Relaxed structures: Im-3m W(110) on P-4m2 CdZnTe2(100) [zincblende (110)]

4 cells of W(110) on 1 of CdZnTe2(100), with [1-10] along [010]; the film is strained by +1.0% and −0.8% in the plane and +0.1% along its normal. The learned potential PET-MAD placed the film on the substrate, for up to three pairs of terminations. DFT then relaxed up to 6 Å on each side of the interface, with the rest of the substrate held and the rest of the film rigid, and the same atoms of each slab alone.

The interface (Cd5Te10W24Zn5), relaxed in r2SCAN+rVV10:
44
Lattice="4.4305 0 0 0 6.3806 0 0 0 48" pbc="T T F"
Te 2.211 4.465 7.28
Cd 4.427 5.92 7.999
Te 4.428 1.747 9.645
Zn 2.213 3.23 9.586
Cd 0 0 11.849
Te 2.215 4.653 11.849
Te 0 1.727 14.064
Zn 2.215 3.19 14.064
Cd 0 0 16.279
Te 2.215 4.653 16.279
Te 0 1.727 18.495
Zn 2.215 3.19 18.495
Cd 0 0 20.71
Te 2.215 4.653 20.71
Te 4.416 1.724 22.929
Zn 2.201 3.179 22.918
Te 2.186 4.622 25.15
Cd 4.401 6.313 25.084
Te 4.389 1.672 27.387
Zn 2.189 3.661 27.593
W 2.14 1.822 29.602
W 4.354 3.517 29.632
W 4.354 0.267 29.71
W 2.14 5.114 29.725
W 4.356 1.879 31.849
W 2.14 3.464 31.829
W 2.139 0.293 31.875
W 4.355 5.049 31.89
W 4.354 0.288 34.091
W 2.139 1.87 34.093
W 4.354 3.471 34.084
W 2.139 5.058 34.101
W 2.139 0.279 36.331
W 4.354 1.874 36.331
W 2.139 3.469 36.331
W 4.354 5.064 36.331
W 4.354 0.277 38.558
W 2.139 1.872 38.558
W 4.354 3.467 38.558
W 2.139 5.063 38.558
W 2.136 0.277 40.71
W 4.351 1.872 40.71
W 2.136 3.467 40.71
W 4.351 5.062 40.71

The strained slab of Im-3m W(110) alone (W24), relaxed in r2SCAN+rVV10:
24
Lattice="4.4305 0 0 0 6.3806 0 0 0 24" pbc="T T F"
W 4.327 0.272 6.486
W 2.112 1.867 6.486
W 4.327 3.462 6.486
W 2.112 5.057 6.486
W 2.111 0.274 8.647
W 4.327 1.869 8.647
W 2.111 3.464 8.647
W 4.327 5.059 8.647
W 4.327 0.274 10.885
W 2.112 1.869 10.885
W 4.327 3.464 10.885
W 2.112 5.06 10.885
W 2.112 0.275 13.12
W 4.327 1.87 13.12
W 2.112 3.466 13.12
W 4.327 5.061 13.12
W 4.327 0.274 15.347
W 2.112 1.869 15.347
W 4.327 3.464 15.347
W 2.112 5.059 15.347
W 2.11 0.273 17.498
W 4.325 1.869 17.498
W 2.11 3.464 17.498
W 4.325 5.059 17.498
